Relaxed structures from a DFT study of Cl on O's site in amorphous InGaZnO4

They can include metastable forms and reference structures, such as a clean host or a free molecule. Learned potentials proposed many of the starting structures, and made any amorphous part.

A periodic cell (ClGa24In24O95Zn24, charge +1), relaxed in r2SCAN:
168
Lattice="12.855 0 0 0 12.855 0 0 0 12.855" pbc="T T T"
O 5.485 7.522 0.206
O 11.28 8.689 0.343
O 8.266 7.477 0.434
O 0.845 7.716 0.37
In 2.851 7.908 0.447
O 2.963 9.979 0.603
Zn 4.742 10.816 0.91
O 0.837 3.961 1.018
O 0.234 11.018 1.038
In 7.943 11.561 0.966
Zn 11.242 10.498 1.137
Ga 5.868 0.774 1.151
Zn 8.022 3.392 1.217
Ga 6.677 8.579 1.286
In 5.154 5.807 1.411
Zn 0.7 0.393 1.518
Ga 10.312 1.034 1.468
In 11.683 4.17 1.52
O 11.154 6.094 1.474
O 9.922 2.871 1.749
Zn 2.445 3.08 1.688
Zn 12.364 7.509 1.73
O 4.374 1.731 1.817
Zn 9.384 6.684 1.853
O 6.649 4.544 1.998
O 3.475 6.917 2.143
O 7.965 9.749 2.138
O 6.149 12.059 2.101
O 2.342 12.23 2.062
O 7.032 1.916 2.155
O 5.282 9.486 2.299
O 11.825 0.55 2.358
O 9.098 12.803 2.382
O 3.76 4.289 2.628
In 1.441 10.504 2.745
O 1.59 1.807 2.943
O 6.301 7.067 2.873
O 10.592 10.555 3.011
In 5.527 3.067 3.117
O 8.908 5.225 3.247
O 0.321 8.576 3.162
In 3.319 0.647 3.344
O 9.945 7.825 3.376
Ga 3.013 5.676 3.498
Ga 9.16 9.451 3.484
Zn 7.931 0.898 3.629
O 11.825 3.813 3.634
Zn 4.645 8.162 3.581
Ga 7.136 5.626 3.743
O 1.24 6.05 3.758
In 6.209 10.801 3.759
Zn 10.906 12.373 3.839
Zn 9.992 3.028 3.905
O 2.755 9.335 3.874
Zn 11.836 9.53 4.148
Ga 1.681 7.869 4.322
O 0.075 11.212 4.336
In 0.117 1.884 4.421
O 4.328 12.005 4.479
O 4.428 2 4.629
O 10.967 1.377 4.726
O 8.34 2.481 4.688
O 6.121 4.398 4.726
Ga 0.077 4.92 4.653
In 9.864 6.27 4.786
O 3.539 6.921 4.801
O 8.049 9.889 4.886
O 7.015 12.55 4.933
O 5.38 9.38 5.133
Zn 3.661 10.367 5.289
O 1.04 3.561 5.401
O 7.824 6.689 5.374
O 11.8 6.081 5.475
O 10.884 9.013 5.726
In 5.286 0.485 5.846
O 0.889 0.628 5.948
Zn 4.742 3.612 5.877
O 10.055 11.928 5.894
Ga 0.65 11.702 6.015
O 1.19 8.073 6.087
Zn 8.169 11.523 6.088
In 7.001 8.525 6.195
Zn 12.174 7.779 6.414
O 9.531 4.901 6.49
O 2.235 10.915 6.496
Zn 10.496 0.962 6.558
In 7.793 2.895 6.603
O 3.458 4.723 6.64
Ga 10.731 10.487 6.805
In 3.963 6.748 6.919
O 5.732 2.288 6.985
Ga 1.853 3.905 7.069
Ga 7.969 5.815 7.117
Ga 2.007 9.273 7.23
O 6.008 6.924 7.289
O 8.698 1.162 7.408
O 12.417 10.941 7.381
Zn 11.295 5.175 7.457
O 3.867 9 7.453
O 7.139 10.363 7.499
O 11.794 1.859 7.672
O 0.504 4.992 7.667
O 4.644 12.668 7.697
Zn 0.813 1.174 7.866
O 2.414 2.353 7.928
O 7.422 4.321 8.111
O 11.593 7.111 8.114
O 8.402 7.36 8.061
In 5.111 10.7 8.231
O 9.787 10.041 8.297
In 4.366 1.868 8.595
O 2.782 6.814 8.627
O 1.13 8.934 8.794
In 0.716 6.656 8.912
Zn 6.764 7.274 9.125
Ga 8.601 1.072 9.224
Ga 11.425 2.704 9.229
In 10.043 8.045 9.16
Ga 8.23 10.633 9.185
O 0.99 12.545 9.23
O 11.155 4.522 9.33
In 12.663 10.523 9.527
Zn 2.759 12.083 9.683
O 6.957 1.652 9.842
In 3.185 8.544 9.78
O 3.747 10.519 9.808
O 6.473 11.185 9.887
O 9.822 2.179 9.984
O 4.851 3.418 9.986
O 8.951 12.247 9.976
In 6.917 3.808 10.148
O 5.41 8.207 10.12
O 0.027 2.128 10.223
O 4.065 0.669 10.332
O 8.285 9.146 10.388
Cl 1.925 4.622 10.526
O 11.289 9.106 10.514
O 6.685 5.917 10.608
O 12.653 6.668 10.819
O 11.785 12.005 10.813
Ga 11.217 5.497 10.908
In 6.078 0.048 10.987
Ga 0.282 0.398 10.953
O 9.776 6.68 10.975
Zn 6.35 9.565 11.089
O 0.947 9.708 11.243
Ga 3.803 3.788 11.418
Ga 5.104 6.734 11.405
O 3.293 7.282 11.407
Ga 10.112 12.306 11.457
O 1.961 12.341 11.682
Zn 9.772 2.797 11.828
Ga 12.618 8.312 11.803
Zn 8.19 5.971 11.939
In 0.533 3.138 12.012
Ga 3.274 0.719 12.097
O 8.155 3.946 12.057
O 11.346 4.05 12.118
In 9.553 8.788 12.061
O 4.679 5.056 12.343
O 2.898 2.495 12.403
O 10.096 0.969 12.501
Ga 1.54 10.771 12.597
O 7.214 0.41 12.675
O 0.274 1.185 12.668
O 9.675 10.955 12.694
O 4.676 12.622 12.753
O 6.529 10.124 12.851

A periodic cell (ClGa24In24O95Zn24, charge +1), relaxed in HSE06:
168
Lattice="12.855 0 0 0 12.855 0 0 0 12.855" pbc="T T T"
O 5.583 7.481 0.219
O 11.271 8.699 0.345
O 8.292 7.463 0.405
O 0.827 7.71 0.374
In 2.813 7.901 0.444
O 2.999 9.96 0.562
Zn 4.748 10.801 0.889
In 7.942 11.582 0.928
O 0.818 3.945 1.013
O 0.243 10.97 1.041
Zn 11.225 10.529 1.127
Ga 5.85 0.755 1.156
Zn 8.008 3.367 1.228
Ga 6.719 8.661 1.15
Ga 10.266 1.014 1.435
In 5.208 5.816 1.448
Zn 0.678 0.41 1.518
In 11.676 4.17 1.521
O 11.15 6.084 1.563
Zn 2.425 3.099 1.713
Zn 12.354 7.518 1.738
O 4.357 1.708 1.834
O 9.93 2.856 1.752
Zn 9.371 6.697 1.873
O 6.636 4.492 2.044
O 8.067 9.72 1.967
O 3.493 6.911 2.097
O 6.129 12.02 2.075
O 2.29 12.218 2.092
O 6.999 1.89 2.173
O 11.77 0.446 2.252
O 5.373 9.445 2.283
O 9.043 12.801 2.333
O 3.756 4.283 2.677
In 1.364 10.52 2.785
O 1.57 1.806 2.966
O 10.575 10.564 3.01
In 5.499 3.036 3.124
O 6.191 6.912 3.061
O 0.286 8.593 3.191
In 3.293 0.639 3.331
O 8.894 5.245 3.276
O 9.91 7.854 3.398
Ga 9.121 9.479 3.422
Ga 3.01 5.714 3.464
Zn 7.924 0.873 3.629
O 11.864 3.8 3.631
Zn 4.66 8.149 3.569
O 1.239 6.075 3.705
Ga 7.139 5.542 3.841
O 2.725 9.341 3.824
In 6.135 10.826 3.765
Zn 11.024 12.354 3.835
Zn 10.074 2.959 3.908
Zn 11.77 9.508 4.155
Ga 1.665 7.883 4.326
O 0.016 11.233 4.373
In 0.198 1.928 4.52
O 4.29 12.007 4.464
O 4.391 1.984 4.633
Ga 0.086 4.957 4.613
O 11.085 1.327 4.72
O 8.464 2.384 4.723
O 6.254 4.207 4.829
In 9.89 6.286 4.772
O 3.487 6.941 4.795
O 7.962 9.884 4.791
O 6.955 12.554 4.942
O 5.331 9.395 5.117
Zn 3.606 10.361 5.258
O 1.051 3.633 5.427
O 11.839 6.15 5.406
O 7.86 6.646 5.46
O 10.881 9.032 5.767
In 5.222 0.469 5.852
Zn 4.704 3.596 5.879
O 10.005 11.926 5.929
O 0.952 0.63 5.985
Zn 8.131 11.488 6.05
Ga 0.622 11.72 6.046
O 1.195 8.097 6.094
In 6.948 8.499 6.136
Zn 12.177 7.794 6.429
Zn 10.453 0.989 6.535
In 7.679 2.866 6.528
O 9.679 4.929 6.481
O 2.198 10.906 6.47
O 3.472 4.753 6.649
Ga 10.721 10.509 6.83
In 3.923 6.787 6.902
O 5.668 2.258 7.005
Ga 1.869 3.958 7.096
Ga 8.162 5.766 7.16
O 5.93 7.027 7.264
Ga 1.995 9.291 7.25
O 8.672 1.217 7.397
O 12.396 10.978 7.417
Zn 11.374 5.191 7.473
O 3.845 9.037 7.462
O 7.126 10.325 7.472
O 11.791 1.862 7.661
O 0.537 5.048 7.696
O 4.605 12.648 7.691
Zn 0.815 1.189 7.9
O 2.407 2.397 7.943
O 7.459 4.296 8.063
O 11.612 7.135 8.135
O 8.412 7.282 8.152
In 5.118 10.7 8.21
O 9.77 10.015 8.295
In 4.329 1.871 8.614
O 2.776 6.842 8.628
O 1.141 8.963 8.821
In 0.723 6.704 8.942
Zn 6.698 7.194 9.069
Ga 8.601 1.095 9.201
Ga 11.425 2.704 9.218
In 10.045 8.046 9.176
Ga 8.24 10.64 9.172
O 1.02 12.549 9.249
O 11.186 4.522 9.34
In 12.667 10.53 9.552
Zn 2.78 12.053 9.716
In 3.237 8.537 9.777
O 3.792 10.501 9.815
O 6.489 11.22 9.847
O 6.968 1.656 9.855
O 8.97 12.265 9.932
O 9.821 2.196 9.964
O 4.854 3.407 10.004
In 6.919 3.793 10.122
O 5.426 8.172 10.133
O 0.022 2.133 10.222
O 4.074 0.668 10.331
O 8.305 9.186 10.409
O 11.29 9.114 10.513
Cl 1.938 4.637 10.558
O 6.671 5.873 10.59
O 12.663 6.684 10.83
O 11.792 12.028 10.798
Ga 0.299 0.403 10.948
Ga 11.237 5.505 10.903
In 6.078 0.056 10.98
O 9.8 6.683 10.974
Zn 6.366 9.579 11.017
O 0.928 9.727 11.267
Ga 3.824 3.803 11.442
Ga 5.126 6.723 11.432
O 3.329 7.307 11.428
Ga 10.114 12.324 11.423
O 1.979 12.336 11.694
Zn 9.773 2.816 11.806
Ga 12.608 8.331 11.814
Zn 8.201 5.965 11.898
In 0.529 3.148 12.003
Ga 3.273 0.734 12.093
O 8.149 3.94 12.056
O 11.356 4.067 12.125
In 9.561 8.803 12.064
O 2.924 2.505 12.41
O 4.684 5.069 12.381
O 10.079 0.982 12.467
O 0.328 1.199 12.647
Ga 1.56 10.772 12.617
O 7.19 0.412 12.669
O 9.68 10.982 12.66
O 4.673 12.642 12.745
O 6.502 10.166 12.781

A periodic cell (ClGa24In24O95Zn24, charge -1), relaxed in r2SCAN:
168
Lattice="12.855 0 0 0 12.855 0 0 0 12.855" pbc="T T T"
O 6.616 10.052 0.008
O 5.523 7.47 0.181
O 3.113 9.993 0.316
O 0.886 7.788 0.429
O 11.28 8.646 0.379
O 8.288 7.498 0.485
In 2.904 7.955 0.531
Ga 5.848 0.981 0.821
Zn 4.785 10.891 0.793
O 0.916 3.929 1.013
O 0.25 10.906 1.027
In 7.89 11.584 0.977
Zn 8.051 3.376 1.223
Zn 11.242 10.48 1.163
Ga 6.645 8.573 1.308
In 5.191 5.773 1.388
Zn 0.692 0.415 1.45
Ga 10.296 0.989 1.507
In 11.758 4.104 1.508
O 11.201 6.036 1.554
Zn 2.501 3.002 1.671
O 4.311 1.766 1.763
O 9.959 2.837 1.778
Zn 12.394 7.48 1.756
Zn 9.413 6.629 1.855
O 6.684 4.536 2.023
O 2.3 12.162 2.005
O 5.996 12.178 1.967
O 7.016 1.901 2.068
O 3.548 6.916 2.16
O 5.17 9.466 2.202
O 11.811 0.42 2.333
O 7.786 9.858 2.322
O 9.051 12.789 2.422
O 3.782 4.278 2.614
In 1.351 10.538 2.846
O 1.578 1.737 2.924
O 6.34 7.056 2.888
O 10.553 10.514 3.011
In 5.52 3.019 3.087
In 3.352 0.581 3.237
O 0.292 8.579 3.204
O 8.941 5.169 3.296
O 9.885 7.827 3.353
Ga 3.044 5.668 3.476
Ga 9.101 9.455 3.517
Zn 7.82 0.879 3.611
O 11.857 3.783 3.632
Zn 4.67 8.152 3.586
In 6.036 10.887 3.62
O 1.269 6.061 3.667
Ga 7.148 5.579 3.77
Zn 9.939 3.045 3.919
O 2.733 9.333 3.882
Zn 10.887 12.339 3.87
Zn 11.767 9.476 4.169
Ga 1.681 7.856 4.329
In 0.126 1.895 4.415
O 12.819 11.225 4.372
O 4.211 11.944 4.46
O 4.414 1.944 4.607
Ga 0.103 4.947 4.584
O 10.961 1.398 4.696
O 8.276 2.428 4.716
O 6.056 4.355 4.697
In 9.915 6.301 4.784
O 3.545 6.879 4.808
O 6.881 12.521 4.929
O 5.49 9.387 5.004
O 8.267 9.764 5.098
O 1.118 3.609 5.326
O 11.889 6.186 5.344
O 7.848 6.569 5.429
Zn 3.67 10.285 5.396
O 10.945 8.956 5.796
O 9.995 11.926 5.849
In 5.083 0.405 5.934
Zn 4.684 3.57 5.851
O 0.851 0.649 5.959
Zn 8.081 11.492 6.044
O 1.234 8.001 6.103
Ga 0.549 11.725 6.055
In 7.018 8.459 6.161
Zn 10.475 0.972 6.519
O 9.749 4.93 6.467
Zn 12.236 7.742 6.502
O 2.089 10.879 6.492
In 7.586 2.723 6.63
O 3.52 4.716 6.812
Ga 10.637 10.47 6.777
In 3.917 6.805 6.948
Ga 1.849 3.914 7.025
O 5.533 2.197 7.071
Ga 8.166 5.673 7.14
O 3.845 9.032 7.125
O 5.934 7.046 7.306
Ga 1.988 9.234 7.264
O 8.699 1.096 7.394
O 12.259 11.076 7.403
Zn 11.376 5.148 7.484
O 7.151 10.278 7.527
O 11.764 1.913 7.639
O 0.522 5.021 7.611
O 4.451 12.225 7.566
Zn 0.774 1.206 7.887
O 2.396 2.379 7.887
O 7.407 4.253 8.002
O 11.626 7.062 8.183
O 8.427 7.193 8.16
O 9.771 9.988 8.304
In 5.15 10.4 8.28
O 2.733 7.064 8.661
O 0.972 8.975 8.752
In 4.281 2.591 8.877
Zn 2.952 12.264 8.923
In 0.742 6.559 9.009
Zn 6.715 7.099 9.111
Ga 8.696 1.046 9.211
Ga 11.47 2.701 9.243
In 10.053 8.021 9.189
Ga 8.215 10.598 9.192
O 1.045 12.537 9.171
O 11.228 4.518 9.382
In 12.636 10.582 9.495
O 3.575 10.534 9.631
O 7.046 1.653 9.739
O 6.456 11.134 9.911
O 9.911 2.117 10.027
O 8.984 12.209 9.961
O 4.048 0.727 10.072
O 5.427 8.163 10.12
In 2.823 8.72 10.066
O 0.114 2.112 10.16
O 8.319 9.12 10.406
Cl 2.035 4.624 10.456
In 6.854 3.576 10.6
O 11.296 9.119 10.554
O 6.632 5.77 10.664
O 11.785 12.025 10.804
In 6.063 0.132 10.861
Ga 0.315 0.394 10.941
O 12.667 6.668 10.902
Ga 11.238 5.486 10.965
O 9.801 6.67 11.024
Zn 6.389 9.495 11.104
O 1.008 9.657 11.22
Ga 5.024 6.72 11.379
O 3.24 7.315 11.468
Ga 10.101 12.284 11.481
Ga 4.197 3.437 11.655
O 1.855 12.351 11.696
Ga 3.264 0.631 11.802
Ga 12.619 8.323 11.847
Zn 9.902 2.761 11.873
Zn 8.178 6.013 11.934
In 0.683 3.151 11.954
O 5.693 2.414 12.103
O 11.439 4.028 12.138
In 9.564 8.801 12.081
O 8.335 3.984 12.153
O 2.801 2.372 12.281
O 4.538 5.082 12.348
O 10.073 0.93 12.541
O 7.283 0.264 12.553
O 0.154 1.241 12.649
Ga 1.573 10.776 12.596
O 4.672 12.629 12.559
O 9.686 10.938 12.739

A periodic cell (ClGa24In24O95Zn24, charge -1), relaxed in HSE06:
168
Lattice="12.855 0 0 0 12.855 0 0 0 12.855" pbc="T T T"
O 5.601 7.426 0.167
O 3.12 9.969 0.3
O 0.861 7.731 0.393
O 11.284 8.697 0.378
O 8.32 7.541 0.458
In 2.853 7.945 0.512
Ga 5.823 0.997 0.828
Zn 4.783 10.881 0.766
O 0.899 3.897 1.025
O 0.293 10.788 1.031
In 7.851 11.578 0.958
Zn 11.243 10.602 1.179
Ga 6.64 8.583 1.288
Zn 8.104 3.425 1.394
In 5.171 5.771 1.361
Zn 0.653 0.424 1.474
Ga 10.237 0.926 1.46
In 11.768 4.113 1.538
O 11.216 6.033 1.629
Zn 2.477 2.994 1.702
Zn 12.38 7.517 1.745
O 4.261 1.756 1.781
O 10.027 2.778 1.827
Zn 9.426 6.679 1.828
O 6.609 4.526 2.043
O 2.253 12.165 2.029
O 5.968 12.176 1.958
O 11.706 0.118 2.132
O 6.972 1.918 2.099
O 3.537 6.911 2.115
O 5.171 9.465 2.187
O 7.773 9.853 2.304
O 8.969 12.781 2.372
O 3.75 4.281 2.632
O 6.297 7.042 2.89
In 1.336 10.534 2.863
O 1.535 1.712 2.957
O 10.531 10.505 3.03
In 5.46 3.017 3.088
In 3.33 0.567 3.24
O 8.879 5.201 3.191
O 0.291 8.584 3.215
O 9.89 7.838 3.361
Ga 3.042 5.698 3.459
Ga 9.08 9.452 3.507
Zn 7.787 0.861 3.599
Zn 4.671 8.158 3.571
In 5.999 10.897 3.601
O 11.899 3.766 3.669
O 1.276 6.074 3.668
Ga 7.114 5.577 3.752
Zn 10.081 2.879 3.945
O 2.72 9.33 3.875
Zn 10.989 12.293 3.872
Zn 11.746 9.46 4.156
Ga 1.67 7.862 4.338
O 12.824 11.241 4.397
O 4.189 11.948 4.455
In 0.254 1.931 4.567
O 4.382 1.937 4.618
Ga 0.117 4.971 4.594
O 11.13 1.296 4.688
O 8.406 2.345 4.723
O 6.114 4.279 4.708
In 9.92 6.232 4.688
O 3.551 6.886 4.797
O 6.843 12.516 4.927
O 5.491 9.404 4.984
O 8.259 9.751 5.09
O 11.88 6.22 5.283
O 1.161 3.667 5.368
O 7.866 6.578 5.38
Zn 3.656 10.283 5.39
O 10.976 9.018 5.816
In 5.056 0.402 5.932
Zn 4.712 3.577 5.884
O 9.957 11.944 5.884
O 0.956 0.634 6.032
Zn 8.056 11.474 6.018
O 1.225 7.983 6.107
In 7.012 8.459 6.128
Ga 0.561 11.725 6.086
O 9.796 4.938 6.408
Zn 10.469 0.96 6.523
Zn 12.209 7.74 6.479
O 2.071 10.833 6.492
In 7.579 2.738 6.555
O 3.55 4.749 6.825
Ga 10.64 10.507 6.799
In 3.933 6.825 6.941
O 5.532 2.17 7.08
Ga 1.882 3.969 7.077
Ga 8.214 5.686 7.059
O 3.853 9.032 7.108
O 5.937 7.083 7.277
Ga 1.997 9.193 7.271
O 8.699 1.178 7.415
O 12.242 11.149 7.434
Zn 11.372 5.171 7.492
O 7.148 10.272 7.522
O 4.442 12.193 7.543
O 11.775 1.919 7.63
O 0.532 5.066 7.606
O 7.355 4.301 7.816
Zn 0.799 1.224 7.948
O 2.405 2.432 7.933
O 8.455 7.149 8.161
O 11.615 7.081 8.176
O 9.766 9.993 8.306
In 5.159 10.386 8.255
O 2.704 7.117 8.629
O 0.96 9.007 8.753
In 4.311 2.577 8.9
Zn 2.971 12.227 8.941
In 0.723 6.599 8.992
Zn 6.736 6.969 9.077
Ga 8.661 1.11 9.222
Ga 11.462 2.702 9.233
In 10.045 8.033 9.188
Ga 8.218 10.612 9.18
O 1.067 12.535 9.206
O 11.249 4.52 9.374
In 12.633 10.602 9.499
O 3.611 10.492 9.622
O 7.03 1.694 9.834
O 6.457 11.121 9.899
O 8.962 12.25 9.933
O 9.89 2.174 10.024
O 4.071 0.698 10.072
O 5.514 8.073 10.116
In 2.781 8.73 10.078
O 0.09 2.103 10.168
O 8.357 9.153 10.411
Cl 1.983 4.665 10.487
O 11.299 9.138 10.543
O 6.671 5.67 10.684
O 11.772 12.039 10.797
In 6.054 0.088 10.867
In 6.873 3.519 10.865
Ga 11.258 5.5 10.946
O 12.66 6.704 10.872
Ga 0.307 0.394 10.963
O 9.822 6.677 11.014
Zn 6.427 9.455 11.075
O 1.015 9.662 11.221
Ga 5.053 6.708 11.376
O 3.284 7.356 11.465
Ga 10.078 12.303 11.45
Ga 4.136 3.459 11.587
O 1.849 12.363 11.724
Ga 3.263 0.641 11.792
Ga 12.604 8.347 11.843
Zn 9.932 2.794 11.883
Zn 8.206 6.038 11.93
In 0.668 3.149 11.959
O 11.456 4.065 12.149
In 9.589 8.847 12.081
O 2.773 2.373 12.24
O 5.616 2.443 12.187
O 8.379 3.999 12.292
O 4.525 5.086 12.316
O 10.028 0.951 12.499
O 7.243 0.271 12.555
Ga 1.593 10.776 12.601
O 4.658 12.639 12.56
O 0.143 1.252 12.657
O 9.669 10.974 12.725
O 6.594 10.053 12.838
